Relaxed structures: I4/mmm BaO2(110) on P21/m Zn3Mo2O9(001)

6 cells of BaO2(110) on 2 of Zn3Mo2O9(001), with [001] along [010]; the film is strained by +4.1% and −4.0% in the plane and +0.5% along its normal. The learned potential PET-MAD placed the film on the substrate, for up to three pairs of terminations. DFT then relaxed up to 6 Å on each side of the interface, with the rest of the substrate held and the rest of the film rigid, and the same atoms of each slab alone.

The interface (Ba42Mo24O192Zn36), relaxed in r2SCAN+rVV10:
294
Lattice="7.0909 0 0 0 15.4428 0 0 0 56" pbc="T T F"
O 5.31 1.805 7.439
O 1.774 5.267 7.377
O 5.31 9.526 7.439
O 1.774 12.989 7.377
O 5.32 4.227 8.881
O 5.32 11.948 8.881
Mo 5.317 2.444 8.996
Mo 1.773 5.644 9.015
Mo 5.317 10.166 8.996
Mo 1.773 13.365 9.015
O 0.24 6.542 9.421
O 3.308 6.542 9.422
O 0.24 14.264 9.421
O 3.308 14.263 9.422
Zn 5.317 5.953 9.591
Zn 5.317 13.674 9.591
O 3.802 1.856 9.819
O 6.835 1.854 9.813
O 3.802 9.577 9.819
O 6.835 9.576 9.813
O 1.773 4.128 9.953
O 1.773 11.849 9.953
Zn 1.772 2.271 10.057
Zn 1.772 9.992 10.057
Zn 3.556 0.105 11.123
Zn 7.076 0.112 11.122
Zn 3.556 7.827 11.123
Zn 7.076 7.834 11.122
O 5.318 7.033 11.187
O 5.318 14.755 11.187
O 1.774 0.823 11.316
O 1.774 8.544 11.316
O 5.316 3.938 12.384
O 5.316 11.659 12.384
O 0.345 6.164 12.692
O 3.201 6.163 12.69
O 0.345 13.886 12.692
O 3.201 13.884 12.69
Zn 5.317 5.869 12.751
Zn 5.317 13.59 12.751
O 3.889 1.473 12.877
O 6.748 1.477 12.872
O 3.889 9.194 12.877
O 6.748 9.199 12.872
Zn 1.773 1.754 13.017
Zn 1.773 9.476 13.017
O 1.773 3.695 13.15
O 1.773 11.416 13.15
Mo 5.318 2.427 13.307
Mo 5.318 10.148 13.307
Mo 1.773 5.428 13.443
Mo 1.773 13.15 13.443
O 5.318 5.999 14.677
O 5.318 13.72 14.677
O 1.773 1.165 14.833
O 1.773 8.886 14.833
O 5.318 2.796 15.025
O 5.318 10.517 15.025
O 1.773 5.683 15.181
O 1.773 13.404 15.181
Mo 5.318 6.253 16.415
Mo 5.318 13.975 16.415
Mo 1.773 1.534 16.551
Mo 1.773 9.255 16.551
O 5.318 0.266 16.708
O 5.318 7.987 16.708
Zn 5.318 2.194 16.882
Zn 5.318 9.915 16.882
O 0.34 2.492 16.992
O 3.205 2.492 16.992
O 0.34 10.214 16.992
O 3.205 10.214 16.992
Zn 1.773 5.821 17.117
Zn 1.773 13.543 17.117
O 3.886 5.502 17.157
O 6.75 5.502 17.157
O 3.886 13.223 17.157
O 6.75 13.223 17.157
O 1.773 0.023 17.46
O 1.773 7.744 17.46
O 5.318 3.13 18.592
Zn 0 3.894 18.638
Zn 3.545 3.894 18.638
O 5.318 10.852 18.592
Zn 0 11.615 18.638
Zn 3.545 11.615 18.638
O 1.773 4.658 18.684
O 1.773 12.379 18.684
O 5.318 0.044 19.817
O 5.318 7.765 19.817
O 0.341 2.286 20.12
O 3.205 2.286 20.12
O 0.341 10.008 20.12
O 3.205 10.008 20.12
Zn 5.318 1.967 20.159
Zn 5.318 9.688 20.159
O 3.886 5.296 20.285
O 6.751 5.296 20.285
O 3.886 13.017 20.285
O 6.751 13.017 20.285
Zn 1.773 5.594 20.394
Zn 1.773 13.316 20.394
O 1.773 7.522 20.568
O 1.773 15.243 20.568
Mo 5.318 6.254 20.725
Mo 5.318 13.976 20.725
Mo 1.773 1.534 20.862
Mo 1.773 9.256 20.862
O 5.318 2.105 22.095
O 5.318 9.826 22.095
O 1.773 4.992 22.252
O 1.773 12.713 22.252
O 5.318 6.623 22.443
O 5.318 14.345 22.443
O 1.773 1.789 22.6
O 1.773 9.51 22.6
Mo 5.318 2.359 23.833
Mo 5.318 10.081 23.833
Mo 1.773 5.361 23.97
Mo 1.773 13.082 23.97
O 5.331 4.084 24.232
O 5.305 11.805 24.234
Zn 5.326 6.031 24.253
Zn 5.31 13.752 24.253
O 0.349 6.331 24.406
O 3.208 6.322 24.39
O 0.337 14.044 24.39
O 3.196 14.052 24.406
Zn 1.771 1.938 24.502
Zn 1.774 9.66 24.502
O 3.89 1.609 24.579
O 6.741 1.592 24.572
O 3.895 9.313 24.571
O 6.746 9.329 24.578
O 1.766 3.857 24.92
O 1.78 11.578 24.92
O 5.335 6.956 25.973
O 5.301 14.675 25.975
Zn 3.531 -0.001 26.104
O 1.763 0.779 26.075
Zn 0.013 7.725 26.103
Zn 3.549 7.706 26.074
O 1.782 8.502 26.075
Zn 7.087 15.424 26.075
Zn 5.348 5.576 27.272
Zn 5.287 13.295 27.276
O 3.259 5.949 27.374
O 0.286 13.667 27.373
O 0.295 6.056 27.525
O 3.247 13.774 27.524
Zn 1.742 1.936 27.59
Zn 1.803 9.663 27.587
O 3.831 9.082 27.748
O 3.791 1.381 27.774
O 6.806 1.352 27.753
O 6.843 9.114 27.764
O 5.341 3.873 27.99
O 5.292 11.604 28.023
Mo 1.802 5.399 28.284
Mo 1.741 13.12 28.286
Mo 5.309 2.14 28.409
O 1.732 3.611 28.403
Mo 5.328 9.863 28.413
O 1.812 11.333 28.412
O 1.951 6.04 29.853
O 1.59 13.768 29.853
O 5.321 1.996 30.103
O 5.32 9.692 30.105
Ba 3.591 0.738 32.398
Ba 7.002 3.291 32.406
Ba 3.412 5.885 32.405
O 6.276 5.879 32.412
Ba 7.012 8.459 32.398
O 0.754 10.996 32.446
Ba 3.601 11.013 32.404
Ba 0.101 13.606 32.402
O 4.327 13.6 32.405
O 0.75 0.769 32.471
O 2.759 3.274 32.451
O 4.231 3.353 32.541
O 2.762 8.491 32.476
O 6.373 11.075 32.543
O 6.369 0.68 32.571
O 0.654 5.869 32.562
O 4.235 8.402 32.57
O 2.86 13.591 32.567
Ba 0.027 0.73 35.132
O 2.804 0.713 35.095
O 4.291 0.751 35.076
O 0.709 3.324 35.095
Ba 3.488 3.306 35.121
O 6.312 3.287 35.083
O 2.75 5.878 35.09
O 4.237 5.878 35.117
Ba 7.002 5.879 35.122
O 0.711 8.436 35.094
Ba 3.49 8.452 35.132
O 6.314 8.471 35.08
Ba 0.029 11.027 35.121
O 2.806 11.044 35.095
O 4.294 11.01 35.078
O 0.765 13.601 35.085
Ba 3.607 13.6 35.123
O 6.369 13.597 35.117
O 0.727 0.749 37.828
Ba 3.53 0.731 37.823
O 6.33 0.715 37.822
O 2.784 3.288 37.822
O 4.273 3.322 37.828
Ba 7.075 3.305 37.823
O 0.727 5.896 37.828
Ba 3.53 5.879 37.823
O 6.33 5.862 37.822
O 2.784 8.436 37.822
O 4.273 8.47 37.828
Ba 7.075 8.453 37.823
O 0.727 11.044 37.828
Ba 3.53 11.026 37.823
O 6.33 11.01 37.822
O 2.784 13.584 37.822
O 4.273 13.617 37.828
Ba 7.075 13.6 37.823
O 2.784 0.715 40.516
O 4.273 0.749 40.523
Ba 7.075 0.731 40.518
O 0.727 3.322 40.523
Ba 3.53 3.305 40.518
O 6.33 3.288 40.516
O 2.784 5.862 40.516
O 4.273 5.896 40.523
Ba 7.075 5.879 40.518
O 6.33 8.436 40.516
O 0.727 8.47 40.523
Ba 3.53 8.453 40.518
O 2.784 11.01 40.516
O 4.273 11.044 40.523
Ba 7.075 11.026 40.518
O 0.727 13.617 40.523
Ba 3.53 13.6 40.518
O 6.33 13.584 40.516
O 0.727 0.749 43.217
Ba 3.53 0.731 43.212
O 6.33 0.715 43.211
O 2.784 3.288 43.211
O 4.273 3.322 43.217
Ba 7.075 3.305 43.212
O 0.727 5.896 43.217
Ba 3.53 5.879 43.212
O 6.33 5.862 43.211
O 2.784 8.436 43.211
O 4.273 8.47 43.217
Ba 7.075 8.453 43.212
O 0.727 11.044 43.217
Ba 3.53 11.026 43.212
O 6.33 11.01 43.211
O 2.784 13.584 43.211
O 4.273 13.617 43.217
Ba 7.075 13.6 43.212
Ba 7.071 0.729 45.915
Ba 3.526 3.303 45.915
Ba 7.071 5.877 45.915
Ba 3.526 8.45 45.915
Ba 7.071 11.024 45.915
Ba 3.526 13.598 45.915
O 2.781 0.731 45.958
O 4.272 0.733 45.966
O 0.727 3.307 45.966
O 6.326 3.305 45.958
O 2.781 5.879 45.958
O 4.272 5.88 45.966
O 0.727 8.454 45.966
O 6.326 8.452 45.958
O 2.781 11.026 45.958
O 4.272 11.028 45.966
O 0.727 13.602 45.966
O 6.326 13.6 45.958
O 0.726 0.729 48.563
Ba 3.523 0.728 48.595
O 6.328 0.729 48.554
O 2.782 3.303 48.554
O 4.271 3.303 48.563
Ba 7.068 3.301 48.595
O 0.726 5.877 48.563
Ba 3.523 5.875 48.595
O 6.328 5.877 48.554
Ba 7.068 8.449 48.595
O 2.782 8.451 48.554
O 4.271 8.451 48.563
O 0.726 11.024 48.563
Ba 3.523 11.023 48.595
O 6.328 11.024 48.554
O 2.782 13.598 48.554
O 4.271 13.598 48.563
Ba 7.068 13.597 48.595
